Relaxed structures from a DFT study of atomic H adsorbed on Ru(0001) precovered with 7.5 H per nm²

They can include metastable forms and reference structures, such as a clean host or a free molecule. Learned potentials proposed many of the starting structures, and made any amorphous part.

A slab (H12Ru100), relaxed in rev-vdW-DF2 with the first 50 atoms held:
112
Lattice="13.5531 0 0 -6.7765 11.7373 0 0 0 22.5" pbc="T T F"
Ru 0 1.565 6
Ru 2.711 1.565 6
Ru 5.421 1.565 6
Ru 8.132 1.565 6
Ru 10.842 1.565 6
Ru -1.355 3.912 6
Ru 1.355 3.912 6
Ru 4.066 3.912 6
Ru 6.777 3.912 6
Ru 9.487 3.912 6
Ru -2.711 6.26 6
Ru 0 6.26 6
Ru 2.711 6.26 6
Ru 5.421 6.26 6
Ru 8.132 6.26 6
Ru -4.066 8.607 6
Ru -1.355 8.607 6
Ru 1.355 8.607 6
Ru 4.066 8.607 6
Ru 6.776 8.607 6
Ru -5.421 10.955 6
Ru -2.711 10.955 6
Ru 0 10.955 6
Ru 2.711 10.955 6
Ru 5.421 10.955 6
Ru 1.355 0.782 8.138
Ru 4.066 0.782 8.138
Ru 6.777 0.782 8.138
Ru 9.487 0.782 8.138
Ru 12.198 0.782 8.138
Ru 0 3.13 8.138
Ru 2.711 3.13 8.138
Ru 5.421 3.13 8.138
Ru 8.132 3.13 8.138
Ru 10.843 3.13 8.138
Ru -1.355 5.477 8.138
Ru 1.355 5.477 8.138
Ru 4.066 5.477 8.138
Ru 6.777 5.477 8.138
Ru 9.487 5.477 8.138
Ru -2.711 7.825 8.138
Ru 0 7.825 8.138
Ru 2.711 7.825 8.138
Ru 5.421 7.825 8.138
Ru 8.132 7.825 8.138
Ru -4.066 10.172 8.138
Ru -1.355 10.172 8.138
Ru 1.355 10.172 8.138
Ru 4.066 10.172 8.138
Ru 6.777 10.172 8.138
Ru 1.356 3.912 10.243
Ru 6.776 3.913 10.246
Ru 0.004 1.57 10.263
Ru 2.712 1.565 10.272
Ru 5.416 1.569 10.267
Ru 8.13 1.569 10.274
Ru 10.846 1.562 10.274
Ru -1.351 3.91 10.267
Ru 4.067 3.912 10.275
Ru 9.483 3.914 10.273
Ru -2.712 6.261 10.274
Ru 0.005 6.259 10.269
Ru 2.709 6.255 10.266
Ru 5.422 6.26 10.274
Ru 8.127 6.262 10.268
Ru -4.065 8.611 10.254
Ru -1.357 8.608 10.274
Ru 1.36 8.606 10.273
Ru 4.064 8.608 10.253
Ru 6.777 8.607 10.271
Ru -5.42 10.954 10.271
Ru -2.713 10.952 10.252
Ru -0.001 10.955 10.274
Ru 2.713 10.952 10.272
Ru 5.422 10.952 10.255
Ru 4.083 0.772 12.345
Ru 6.759 0.793 12.347
Ru 0.033 3.131 12.341
Ru 2.699 3.135 12.344
Ru 5.435 3.138 12.348
Ru 8.103 3.148 12.346
Ru 1.369 5.448 12.344
Ru 4.07 5.478 12.335
Ru 6.775 5.461 12.347
Ru 9.469 5.491 12.348
Ru -2.743 7.841 12.346
Ru 5.423 7.828 12.347
Ru 8.15 7.815 12.344
Ru -1.388 10.188 12.344
Ru 1.356 0.783 12.357
Ru 9.467 0.793 12.4
Ru 12.222 0.769 12.364
Ru 10.843 3.151 12.399
Ru -1.359 5.479 12.37
Ru -0.017 7.815 12.401
Ru 2.749 7.799 12.37
Ru -4.051 10.165 12.351
Ru 1.335 10.184 12.401
Ru 4.104 10.153 12.366
Ru 6.775 10.169 12.356
H 8.112 0.011 13.442
H -1.316 2.344 13.407
H 4.062 2.352 13.411
H 9.47 2.366 13.422
H -2.712 4.696 13.437
H -1.36 7.047 13.429
H 1.379 7.007 13.404
H 6.778 7.038 13.416
H -0.024 9.394 13.423
H 2.747 9.366 13.405
H -5.4 10.941 13.424
H 4.102 11.72 13.411

A slab (H12Ru100), relaxed in rev-vdW-DF2 with the first 50 atoms held:
112
Lattice="13.5531 0 0 -6.7765 11.7373 0 0 0 22.5" pbc="T T F"
Ru 0 1.565 6
Ru 2.711 1.565 6
Ru 5.421 1.565 6
Ru 8.132 1.565 6
Ru 10.842 1.565 6
Ru -1.355 3.912 6
Ru 1.355 3.912 6
Ru 4.066 3.912 6
Ru 6.777 3.912 6
Ru 9.487 3.912 6
Ru -2.711 6.26 6
Ru 0 6.26 6
Ru 2.711 6.26 6
Ru 5.421 6.26 6
Ru 8.132 6.26 6
Ru -4.066 8.607 6
Ru -1.355 8.607 6
Ru 1.355 8.607 6
Ru 4.066 8.607 6
Ru 6.776 8.607 6
Ru -5.421 10.955 6
Ru -2.711 10.955 6
Ru 0 10.955 6
Ru 2.711 10.955 6
Ru 5.421 10.955 6
Ru 1.355 0.782 8.138
Ru 4.066 0.782 8.138
Ru 6.777 0.782 8.138
Ru 9.487 0.782 8.138
Ru 12.198 0.782 8.138
Ru 0 3.13 8.138
Ru 2.711 3.13 8.138
Ru 5.421 3.13 8.138
Ru 8.132 3.13 8.138
Ru 10.843 3.13 8.138
Ru -1.355 5.477 8.138
Ru 1.355 5.477 8.138
Ru 4.066 5.477 8.138
Ru 6.777 5.477 8.138
Ru 9.487 5.477 8.138
Ru -2.711 7.825 8.138
Ru 0 7.825 8.138
Ru 2.711 7.825 8.138
Ru 5.421 7.825 8.138
Ru 8.132 7.825 8.138
Ru -4.066 10.172 8.138
Ru -1.355 10.172 8.138
Ru 1.355 10.172 8.138
Ru 4.066 10.172 8.138
Ru 6.777 10.172 8.138
Ru 5.422 1.562 10.247
Ru -0.006 1.563 10.258
Ru 2.711 1.564 10.264
Ru 8.13 1.563 10.269
Ru 10.847 1.561 10.254
Ru -1.354 3.912 10.275
Ru 1.355 3.914 10.268
Ru 4.067 3.911 10.264
Ru 6.778 3.913 10.262
Ru 9.491 3.91 10.27
Ru -2.712 6.257 10.268
Ru 0.003 6.261 10.265
Ru 2.715 6.262 10.254
Ru 5.422 6.26 10.277
Ru 8.132 6.264 10.268
Ru -4.062 8.604 10.265
Ru -1.352 8.609 10.268
Ru 1.353 8.606 10.262
Ru 4.062 8.608 10.273
Ru 6.775 8.606 10.266
Ru -5.422 10.953 10.265
Ru -2.71 10.954 10.273
Ru 0.004 10.959 10.259
Ru 2.713 10.953 10.275
Ru 5.424 10.957 10.26
Ru 9.499 0.806 12.344
Ru 2.708 3.143 12.325
Ru 8.145 3.139 12.329
Ru 10.82 3.108 12.345
Ru 1.364 5.474 12.343
Ru -0.004 7.822 12.329
Ru -1.333 10.15 12.344
Ru 6.767 10.159 12.326
Ru 1.363 0.783 12.365
Ru 4.064 0.797 12.365
Ru 6.776 0.784 12.364
Ru 12.176 0.775 12.35
Ru 0.018 3.119 12.372
Ru 5.42 3.13 12.365
Ru 6.801 5.442 12.371
Ru -1.335 5.489 12.369
Ru 4.039 5.452 12.367
Ru 9.48 5.456 12.373
Ru -2.687 7.828 12.37
Ru 2.695 7.816 12.368
Ru 8.119 7.84 12.37
Ru 5.43 7.854 12.372
Ru -4.079 10.181 12.366
Ru 1.342 10.162 12.367
Ru 4.107 10.191 12.351
H 2.69 0.009 13.447
H 8.116 0.008 13.42
H -0.015 1.542 13.431
H 5.424 1.569 13.449
H 0.023 4.708 13.435
H 5.419 4.655 13.434
H 10.83 4.682 13.412
H -4.062 7.046 13.402
H 4.024 7.035 13.411
H 6.789 7.066 13.42
H -2.69 9.379 13.42
H 2.695 9.382 13.406

A slab (H12Ru100), relaxed in rev-vdW-DF2 with the first 50 atoms held:
112
Lattice="13.5531 0 0 -6.7765 11.7373 0 0 0 22.5" pbc="T T F"
Ru 0 1.565 6
Ru 2.711 1.565 6
Ru 5.421 1.565 6
Ru 8.132 1.565 6
Ru 10.842 1.565 6
Ru -1.355 3.912 6
Ru 1.355 3.912 6
Ru 4.066 3.912 6
Ru 6.777 3.912 6
Ru 9.487 3.912 6
Ru -2.711 6.26 6
Ru 0 6.26 6
Ru 2.711 6.26 6
Ru 5.421 6.26 6
Ru 8.132 6.26 6
Ru -4.066 8.607 6
Ru -1.355 8.607 6
Ru 1.355 8.607 6
Ru 4.066 8.607 6
Ru 6.776 8.607 6
Ru -5.421 10.955 6
Ru -2.711 10.955 6
Ru 0 10.955 6
Ru 2.711 10.955 6
Ru 5.421 10.955 6
Ru 1.355 0.782 8.138
Ru 4.066 0.782 8.138
Ru 6.777 0.782 8.138
Ru 9.487 0.782 8.138
Ru 12.198 0.782 8.138
Ru 0 3.13 8.138
Ru 2.711 3.13 8.138
Ru 5.421 3.13 8.138
Ru 8.132 3.13 8.138
Ru 10.843 3.13 8.138
Ru -1.355 5.477 8.138
Ru 1.355 5.477 8.138
Ru 4.066 5.477 8.138
Ru 6.777 5.477 8.138
Ru 9.487 5.477 8.138
Ru -2.711 7.825 8.138
Ru 0 7.825 8.138
Ru 2.711 7.825 8.138
Ru 5.421 7.825 8.138
Ru 8.132 7.825 8.138
Ru -4.066 10.172 8.138
Ru -1.355 10.172 8.138
Ru 1.355 10.172 8.138
Ru 4.066 10.172 8.138
Ru 6.777 10.172 8.138
Ru 6.774 3.912 10.248
Ru 0.002 1.563 10.257
Ru 2.711 1.564 10.276
Ru 5.416 1.568 10.265
Ru 8.129 1.566 10.273
Ru 10.845 1.562 10.272
Ru -1.352 3.909 10.273
Ru 1.353 3.911 10.252
Ru 4.065 3.91 10.276
Ru 9.483 3.912 10.273
Ru -2.715 6.26 10.273
Ru 0.002 6.258 10.273
Ru 2.712 6.257 10.255
Ru 5.421 6.259 10.276
Ru 8.125 6.261 10.265
Ru -4.068 8.613 10.254
Ru -1.36 8.607 10.277
Ru 1.357 8.604 10.273
Ru 4.065 8.608 10.252
Ru 6.776 8.604 10.276
Ru -5.421 10.953 10.271
Ru -2.718 10.952 10.255
Ru -0.004 10.955 10.273
Ru 2.714 10.951 10.273
Ru 5.423 10.952 10.256
Ru 1.359 0.767 12.332
Ru 4.071 0.762 12.347
Ru 6.756 0.796 12.345
Ru 5.433 3.137 12.347
Ru 8.102 3.147 12.347
Ru 4.069 5.476 12.334
Ru 6.777 5.461 12.347
Ru 9.465 5.489 12.346
Ru -2.743 7.842 12.348
Ru 8.149 7.829 12.347
Ru -4.072 10.175 12.328
Ru -1.386 10.192 12.347
Ru 6.793 10.177 12.332
Ru 9.466 0.793 12.399
Ru 12.232 0.762 12.367
Ru 0.033 3.108 12.367
Ru 2.71 3.133 12.35
Ru 10.822 3.141 12.399
Ru -1.376 5.489 12.4
Ru 1.39 5.459 12.365
Ru -0.021 7.835 12.401
Ru 2.744 7.803 12.366
Ru 5.419 7.826 12.35
Ru 1.334 10.184 12.4
Ru 4.101 10.154 12.367
H 8.114 0.011 13.439
H -1.317 2.322 13.408
H 4.062 2.348 13.415
H 9.464 2.361 13.432
H 0.042 4.673 13.405
H 10.821 4.708 13.438
H 1.393 7.019 13.408
H 6.777 7.044 13.414
H -1.379 7.059 13.434
H -0.026 9.401 13.433
H 2.751 9.363 13.406
H 4.103 11.716 13.408

A slab (H12Ru100), relaxed in rev-vdW-DF2 with the first 50 atoms held:
112
Lattice="13.5531 0 0 -6.7765 11.7373 0 0 0 22.5" pbc="T T F"
Ru 0 1.565 6
Ru 2.711 1.565 6
Ru 5.421 1.565 6
Ru 8.132 1.565 6
Ru 10.842 1.565 6
Ru -1.355 3.912 6
Ru 1.355 3.912 6
Ru 4.066 3.912 6
Ru 6.777 3.912 6
Ru 9.487 3.912 6
Ru -2.711 6.26 6
Ru 0 6.26 6
Ru 2.711 6.26 6
Ru 5.421 6.26 6
Ru 8.132 6.26 6
Ru -4.066 8.607 6
Ru -1.355 8.607 6
Ru 1.355 8.607 6
Ru 4.066 8.607 6
Ru 6.776 8.607 6
Ru -5.421 10.955 6
Ru -2.711 10.955 6
Ru 0 10.955 6
Ru 2.711 10.955 6
Ru 5.421 10.955 6
Ru 1.355 0.782 8.138
Ru 4.066 0.782 8.138
Ru 6.777 0.782 8.138
Ru 9.487 0.782 8.138
Ru 12.198 0.782 8.138
Ru 0 3.13 8.138
Ru 2.711 3.13 8.138
Ru 5.421 3.13 8.138
Ru 8.132 3.13 8.138
Ru 10.843 3.13 8.138
Ru -1.355 5.477 8.138
Ru 1.355 5.477 8.138
Ru 4.066 5.477 8.138
Ru 6.777 5.477 8.138
Ru 9.487 5.477 8.138
Ru -2.711 7.825 8.138
Ru 0 7.825 8.138
Ru 2.711 7.825 8.138
Ru 5.421 7.825 8.138
Ru 8.132 7.825 8.138
Ru -4.066 10.172 8.138
Ru -1.355 10.172 8.138
Ru 1.355 10.172 8.138
Ru 4.066 10.172 8.138
Ru 6.777 10.172 8.138
Ru 6.777 3.913 10.247
Ru -4.068 8.608 10.244
Ru -0.003 1.565 10.26
Ru 2.712 1.562 10.272
Ru 5.421 1.569 10.261
Ru 8.131 1.568 10.275
Ru 10.847 1.567 10.269
Ru -1.349 3.91 10.267
Ru 1.357 3.913 10.262
Ru 4.069 3.911 10.281
Ru 9.484 3.911 10.269
Ru -2.711 6.263 10.267
Ru -0.003 6.257 10.27
Ru 2.711 6.261 10.265
Ru 5.429 6.26 10.264
Ru 8.132 6.259 10.272
Ru -1.36 8.611 10.273
Ru 1.357 8.601 10.264
Ru 4.065 8.614 10.256
Ru 6.78 8.605 10.272
Ru -5.418 10.957 10.277
Ru -2.716 10.953 10.259
Ru -0.002 10.956 10.276
Ru 2.715 10.957 10.261
Ru 5.421 10.951 10.256
Ru 12.211 0.747 12.344
Ru 6.762 0.79 12.349
Ru 5.451 3.135 12.346
Ru 8.115 3.15 12.347
Ru 4.09 5.47 12.346
Ru 6.775 5.463 12.343
Ru 9.496 5.473 12.329
Ru -2.739 7.826 12.343
Ru 8.146 7.83 12.345
Ru -4.07 10.153 12.345
Ru -1.371 10.187 12.347
Ru 4.074 10.187 12.349
Ru 6.782 10.185 12.328
Ru 1.337 0.785 12.35
Ru 4.089 0.767 12.37
Ru 9.494 0.768 12.366
Ru 0.009 3.106 12.37
Ru 2.716 3.124 12.372
Ru 10.828 3.147 12.373
Ru -1.398 5.475 12.372
Ru 1.376 5.476 12.394
Ru 0.001 7.843 12.393
Ru 2.733 7.832 12.367
Ru 5.421 7.823 12.368
Ru 1.349 10.19 12.362
H -1.339 2.326 13.406
H 4.096 2.327 13.413
H 9.479 2.377 13.415
H -0.002 4.678 13.399
H 2.713 4.691 13.433
H -1.399 7.048 13.416
H 6.78 7.045 13.422
H 1.366 7.053 13.429
H 4.087 8.629 13.444
H -0.011 9.395 13.428
H -4.066 11.708 13.408
H 1.377 11.728 13.432

A slab (H13Ru100), relaxed in rev-vdW-DF2 with the first 50 atoms held:
113
Lattice="13.5531 0 0 -6.7765 11.7373 0 0 0 20" pbc="T T F"
Ru 0 1.565 6
Ru 2.711 1.565 6
Ru 5.421 1.565 6
Ru 8.132 1.565 6
Ru 10.842 1.565 6
Ru -1.355 3.912 6
Ru 1.355 3.912 6
Ru 4.066 3.912 6
Ru 6.777 3.912 6
Ru 9.487 3.912 6
Ru -2.711 6.26 6
Ru 0 6.26 6
Ru 2.711 6.26 6
Ru 5.421 6.26 6
Ru 8.132 6.26 6
Ru -4.066 8.607 6
Ru -1.355 8.607 6
Ru 1.355 8.607 6
Ru 4.066 8.607 6
Ru 6.776 8.607 6
Ru -5.421 10.955 6
Ru -2.711 10.955 6
Ru 0 10.955 6
Ru 2.711 10.955 6
Ru 5.421 10.955 6
Ru 1.355 0.782 8.138
Ru 4.066 0.782 8.138
Ru 6.777 0.782 8.138
Ru 9.487 0.782 8.138
Ru 12.198 0.782 8.138
Ru 0 3.13 8.138
Ru 2.711 3.13 8.138
Ru 5.421 3.13 8.138
Ru 8.132 3.13 8.138
Ru 10.843 3.13 8.138
Ru -1.355 5.477 8.138
Ru 1.355 5.477 8.138
Ru 4.066 5.477 8.138
Ru 6.777 5.477 8.138
Ru 9.487 5.477 8.138
Ru -2.711 7.825 8.138
Ru 0 7.825 8.138
Ru 2.711 7.825 8.138
Ru 5.421 7.825 8.138
Ru 8.132 7.825 8.138
Ru -4.066 10.172 8.138
Ru -1.355 10.172 8.138
Ru 1.355 10.172 8.138
Ru 4.066 10.172 8.138
Ru 6.777 10.172 8.138
Ru -0.006 1.571 10.257
Ru 2.709 1.567 10.278
Ru 5.424 1.564 10.27
Ru 8.136 1.565 10.266
Ru 10.843 1.566 10.272
Ru -1.349 3.915 10.261
Ru 1.35 3.912 10.254
Ru 4.063 3.914 10.27
Ru 6.778 3.911 10.269
Ru 9.489 3.91 10.263
Ru -2.708 6.257 10.257
Ru 0 6.26 10.277
Ru 2.704 6.262 10.264
Ru 5.418 6.262 10.273
Ru 8.135 6.258 10.271
Ru -4.062 8.606 10.272
Ru -1.354 8.607 10.253
Ru 1.354 8.606 10.274
Ru 4.062 8.612 10.251
Ru 6.776 8.607 10.268
Ru 2.71 10.95 10.26
Ru -5.422 10.955 10.269
Ru -2.708 10.953 10.273
Ru 0.001 10.955 10.255
Ru 5.416 10.956 10.261
Ru 1.336 0.807 12.343
Ru 9.49 0.758 12.346
Ru -0.001 3.121 12.323
Ru 10.88 3.131 12.347
Ru 2.681 3.152 12.347
Ru -1.356 5.463 12.33
Ru 1.359 5.459 12.347
Ru 4.042 5.49 12.345
Ru 2.73 7.833 12.343
Ru 5.391 7.824 12.343
Ru 1.37 10.183 12.327
Ru 4.051 10.166 12.35
Ru 4.045 0.792 12.402
Ru 6.795 0.751 12.368
Ru 12.209 0.793 12.352
Ru 5.396 3.143 12.398
Ru 8.153 3.12 12.398
Ru 6.756 5.491 12.398
Ru 9.52 5.474 12.367
Ru -2.676 7.801 12.366
Ru -0.001 7.824 12.351
Ru 8.112 7.84 12.396
Ru -4.087 10.182 12.394
Ru -1.32 10.156 12.364
Ru 6.758 10.182 12.367
H 2.69 0.019 13.435
H 6.79 2.334 13.403
H 9.519 2.331 13.417
H 4.04 2.361 13.432
H 5.401 4.705 13.435
H 8.152 4.688 13.41
H -4.025 7.026 13.415
H 1.357 7.043 13.411
H 6.754 7.055 13.434
H -2.663 9.363 13.404
H 8.111 9.398 13.447
H 5.399 10.963 13.433
H -1.32 11.708 13.42

A slab (H13Ru100), relaxed in rev-vdW-DF2 with the first 50 atoms held:
113
Lattice="13.5531 0 0 -6.7765 11.7373 0 0 0 20" pbc="T T F"
Ru 0 1.565 6
Ru 2.711 1.565 6
Ru 5.421 1.565 6
Ru 8.132 1.565 6
Ru 10.842 1.565 6
Ru -1.355 3.912 6
Ru 1.355 3.912 6
Ru 4.066 3.912 6
Ru 6.777 3.912 6
Ru 9.487 3.912 6
Ru -2.711 6.26 6
Ru 0 6.26 6
Ru 2.711 6.26 6
Ru 5.421 6.26 6
Ru 8.132 6.26 6
Ru -4.066 8.607 6
Ru -1.355 8.607 6
Ru 1.355 8.607 6
Ru 4.066 8.607 6
Ru 6.776 8.607 6
Ru -5.421 10.955 6
Ru -2.711 10.955 6
Ru 0 10.955 6
Ru 2.711 10.955 6
Ru 5.421 10.955 6
Ru 1.355 0.782 8.138
Ru 4.066 0.782 8.138
Ru 6.777 0.782 8.138
Ru 9.487 0.782 8.138
Ru 12.198 0.782 8.138
Ru 0 3.13 8.138
Ru 2.711 3.13 8.138
Ru 5.421 3.13 8.138
Ru 8.132 3.13 8.138
Ru 10.843 3.13 8.138
Ru -1.355 5.477 8.138
Ru 1.355 5.477 8.138
Ru 4.066 5.477 8.138
Ru 6.777 5.477 8.138
Ru 9.487 5.477 8.138
Ru -2.711 7.825 8.138
Ru 0 7.825 8.138
Ru 2.711 7.825 8.138
Ru 5.421 7.825 8.138
Ru 8.132 7.825 8.138
Ru -4.066 10.172 8.138
Ru -1.355 10.172 8.138
Ru 1.355 10.172 8.138
Ru 4.066 10.172 8.138
Ru 6.777 10.172 8.138
Ru 0.006 1.559 10.257
Ru 2.713 1.566 10.26
Ru 5.422 1.561 10.285
Ru 8.129 1.566 10.254
Ru 10.839 1.564 10.261
Ru -1.355 3.909 10.278
Ru 1.348 3.912 10.254
Ru 4.062 3.914 10.265
Ru 6.78 3.911 10.268
Ru 9.492 3.915 10.268
Ru -2.709 6.257 10.254
Ru 0.004 6.261 10.27
Ru 2.714 6.256 10.256
Ru 5.415 6.265 10.263
Ru 8.132 6.254 10.255
Ru -4.062 8.605 10.278
Ru -1.359 8.604 10.258
Ru 1.353 8.607 10.278
Ru 4.07 8.61 10.258
Ru 6.776 8.607 10.262
Ru -5.424 10.956 10.274
Ru -2.707 10.953 10.269
Ru 0.001 10.957 10.253
Ru 2.711 10.956 10.277
Ru 5.421 10.96 10.264
Ru 1.373 0.795 12.347
Ru 9.48 0.8 12.347
Ru 0.01 3.112 12.346
Ru 2.705 3.139 12.338
Ru 4.073 5.475 12.35
Ru -2.696 7.808 12.346
Ru -0.018 7.836 12.349
Ru 8.138 7.814 12.342
Ru 4.026 0.775 12.373
Ru 6.81 0.764 12.369
Ru 12.197 0.812 12.366
Ru 5.408 3.139 12.367
Ru 8.138 3.116 12.365
Ru 10.847 3.105 12.35
Ru -1.36 5.482 12.37
Ru 1.376 5.463 12.362
Ru 6.768 5.496 12.366
Ru 9.478 5.499 12.362
Ru 2.704 7.826 12.361
Ru 5.423 7.83 12.351
Ru 6.768 10.148 12.367
Ru -4.067 10.171 12.374
Ru -1.332 10.158 12.366
Ru 1.343 10.179 12.351
Ru 4.072 10.156 12.367
H -0.004 0.026 13.401
H 10.845 0.029 13.408
H 6.807 2.338 13.42
H 4.023 2.371 13.428
H -2.718 4.719 13.412
H 0.022 4.681 13.413
H 8.13 4.721 13.419
H 5.415 6.273 13.444
H 1.374 7.028 13.415
H -2.68 9.378 13.415
H 2.727 9.374 13.427
H 8.111 9.373 13.429
H -1.333 11.707 13.404

A slab (H13Ru100), relaxed in rev-vdW-DF2 with the first 50 atoms held:
113
Lattice="13.5531 0 0 -6.7765 11.7373 0 0 0 20" pbc="T T F"
Ru 0 1.565 6
Ru 2.711 1.565 6
Ru 5.421 1.565 6
Ru 8.132 1.565 6
Ru 10.842 1.565 6
Ru -1.355 3.912 6
Ru 1.355 3.912 6
Ru 4.066 3.912 6
Ru 6.777 3.912 6
Ru 9.487 3.912 6
Ru -2.711 6.26 6
Ru 0 6.26 6
Ru 2.711 6.26 6
Ru 5.421 6.26 6
Ru 8.132 6.26 6
Ru -4.066 8.607 6
Ru -1.355 8.607 6
Ru 1.355 8.607 6
Ru 4.066 8.607 6
Ru 6.776 8.607 6
Ru -5.421 10.955 6
Ru -2.711 10.955 6
Ru 0 10.955 6
Ru 2.711 10.955 6
Ru 5.421 10.955 6
Ru 1.355 0.782 8.138
Ru 4.066 0.782 8.138
Ru 6.777 0.782 8.138
Ru 9.487 0.782 8.138
Ru 12.198 0.782 8.138
Ru 0 3.13 8.138
Ru 2.711 3.13 8.138
Ru 5.421 3.13 8.138
Ru 8.132 3.13 8.138
Ru 10.843 3.13 8.138
Ru -1.355 5.477 8.138
Ru 1.355 5.477 8.138
Ru 4.066 5.477 8.138
Ru 6.777 5.477 8.138
Ru 9.487 5.477 8.138
Ru -2.711 7.825 8.138
Ru 0 7.825 8.138
Ru 2.711 7.825 8.138
Ru 5.421 7.825 8.138
Ru 8.132 7.825 8.138
Ru -4.066 10.172 8.138
Ru -1.355 10.172 8.138
Ru 1.355 10.172 8.138
Ru 4.066 10.172 8.138
Ru 6.777 10.172 8.138
Ru -0.007 1.568 10.261
Ru 2.709 1.567 10.275
Ru 5.423 1.563 10.272
Ru 8.134 1.566 10.256
Ru 10.846 1.559 10.263
Ru -1.353 3.911 10.275
Ru 1.351 3.912 10.251
Ru 4.064 3.915 10.273
Ru 6.78 3.91 10.27
Ru 9.491 3.911 10.263
Ru -2.709 6.256 10.262
Ru 0.006 6.261 10.267
Ru 2.705 6.26 10.259
Ru 5.418 6.262 10.269
Ru 8.135 6.259 10.27
Ru -4.064 8.606 10.271
Ru -1.357 8.607 10.251
Ru 1.354 8.608 10.28
Ru 4.062 8.612 10.259
Ru 6.772 8.609 10.271
Ru -5.424 10.955 10.275
Ru -2.708 10.954 10.273
Ru 0.001 10.955 10.251
Ru 2.711 10.954 10.276
Ru 5.42 10.961 10.252
Ru 1.323 0.802 12.346
Ru 9.497 0.791 12.329
Ru 12.201 0.783 12.326
Ru 0.011 3.124 12.327
Ru 10.862 3.097 12.348
Ru 2.682 3.15 12.346
Ru -1.329 5.472 12.35
Ru 1.356 5.455 12.345
Ru 4.05 5.493 12.345
Ru -0.021 7.816 12.349
Ru 5.399 7.833 12.344
Ru 4.082 10.183 12.345
Ru 6.744 10.185 12.345
Ru 4.046 0.793 12.399
Ru 6.813 0.766 12.365
Ru 5.399 3.141 12.399
Ru 8.153 3.101 12.367
Ru 6.754 5.489 12.396
Ru 9.507 5.465 12.397
Ru -2.677 7.821 12.366
Ru 2.728 7.814 12.371
Ru 8.109 7.84 12.397
Ru -4.086 10.186 12.401
Ru -1.32 10.15 12.363
Ru 1.355 10.191 12.352
H 2.682 0.013 13.434
H 6.809 2.319 13.415
H 4.041 2.363 13.432
H -2.682 4.672 13.42
H 5.399 4.705 13.438
H 8.147 4.684 13.406
H -4.047 7.037 13.405
H 1.349 7.019 13.409
H 6.758 7.056 13.436
H -2.668 9.374 13.414
H 2.73 9.406 13.414
H 8.107 9.407 13.433
H -1.31 11.71 13.404

A slab (H13Ru100), relaxed in rev-vdW-DF2 with the first 50 atoms held:
113
Lattice="13.5531 0 0 -6.7765 11.7373 0 0 0 20" pbc="T T F"
Ru 0 1.565 6
Ru 2.711 1.565 6
Ru 5.421 1.565 6
Ru 8.132 1.565 6
Ru 10.842 1.565 6
Ru -1.355 3.912 6
Ru 1.355 3.912 6
Ru 4.066 3.912 6
Ru 6.777 3.912 6
Ru 9.487 3.912 6
Ru -2.711 6.26 6
Ru 0 6.26 6
Ru 2.711 6.26 6
Ru 5.421 6.26 6
Ru 8.132 6.26 6
Ru -4.066 8.607 6
Ru -1.355 8.607 6
Ru 1.355 8.607 6
Ru 4.066 8.607 6
Ru 6.776 8.607 6
Ru -5.421 10.955 6
Ru -2.711 10.955 6
Ru 0 10.955 6
Ru 2.711 10.955 6
Ru 5.421 10.955 6
Ru 1.355 0.782 8.138
Ru 4.066 0.782 8.138
Ru 6.777 0.782 8.138
Ru 9.487 0.782 8.138
Ru 12.198 0.782 8.138
Ru 0 3.13 8.138
Ru 2.711 3.13 8.138
Ru 5.421 3.13 8.138
Ru 8.132 3.13 8.138
Ru 10.843 3.13 8.138
Ru -1.355 5.477 8.138
Ru 1.355 5.477 8.138
Ru 4.066 5.477 8.138
Ru 6.777 5.477 8.138
Ru 9.487 5.477 8.138
Ru -2.711 7.825 8.138
Ru 0 7.825 8.138
Ru 2.711 7.825 8.138
Ru 5.421 7.825 8.138
Ru 8.132 7.825 8.138
Ru -4.066 10.172 8.138
Ru -1.355 10.172 8.138
Ru 1.355 10.172 8.138
Ru 4.066 10.172 8.138
Ru 6.777 10.172 8.138
Ru -0.002 1.564 10.244
Ru 2.709 1.568 10.273
Ru 5.425 1.562 10.27
Ru 8.131 1.568 10.267
Ru 10.846 1.564 10.279
Ru -1.348 3.916 10.265
Ru 1.35 3.911 10.258
Ru 4.062 3.915 10.27
Ru 6.777 3.915 10.266
Ru 9.491 3.906 10.252
Ru -2.715 6.26 10.26
Ru 0.003 6.258 10.274
Ru 2.709 6.265 10.261
Ru 5.421 6.26 10.272
Ru 8.137 6.259 10.258
Ru -4.063 8.605 10.277
Ru -1.354 8.607 10.262
Ru 1.357 8.609 10.277
Ru 4.07 8.605 10.25
Ru 6.775 8.608 10.267
Ru -5.423 10.956 10.272
Ru -2.712 10.955 10.269
Ru 0.001 10.955 10.263
Ru 2.717 10.954 10.262
Ru 5.415 10.957 10.266
Ru 1.329 0.8 12.344
Ru 12.228 0.78 12.346
Ru -0.006 3.108 12.341
Ru 2.695 3.143 12.345
Ru 10.856 3.151 12.345
Ru -1.375 5.481 12.348
Ru 4.063 5.5 12.346
Ru 6.781 5.502 12.347
Ru 9.485 5.467 12.339
Ru 2.738 7.832 12.347
Ru 5.415 7.825 12.327
Ru 4.068 10.146 12.344
Ru 1.376 10.19 12.349
Ru 6.757 10.168 12.344
Ru 4.043 0.798 12.399
Ru 6.802 0.765 12.37
Ru 9.483 0.763 12.373
Ru 8.145 3.143 12.365
Ru 5.42 3.153 12.396
Ru 1.378 5.46 12.369
Ru -2.686 7.79 12.37
Ru 0.009 7.819 12.373
Ru 8.096 7.806 12.371
Ru -4.088 10.179 12.397
Ru -1.339 10.167 12.396
H 2.681 0.018 13.43
H 4.046 2.367 13.43
H 6.796 2.363 13.41
H 9.5 2.372 13.412
H -0.006 4.663 13.405
H 5.425 4.725 13.428
H 1.385 7.024 13.416
H 9.482 6.994 13.415
H -2.697 9.377 13.408
H 0.007 9.39 13.427
H 8.084 9.378 13.427
H -1.349 11.73 13.418
H 4.073 11.712 13.41
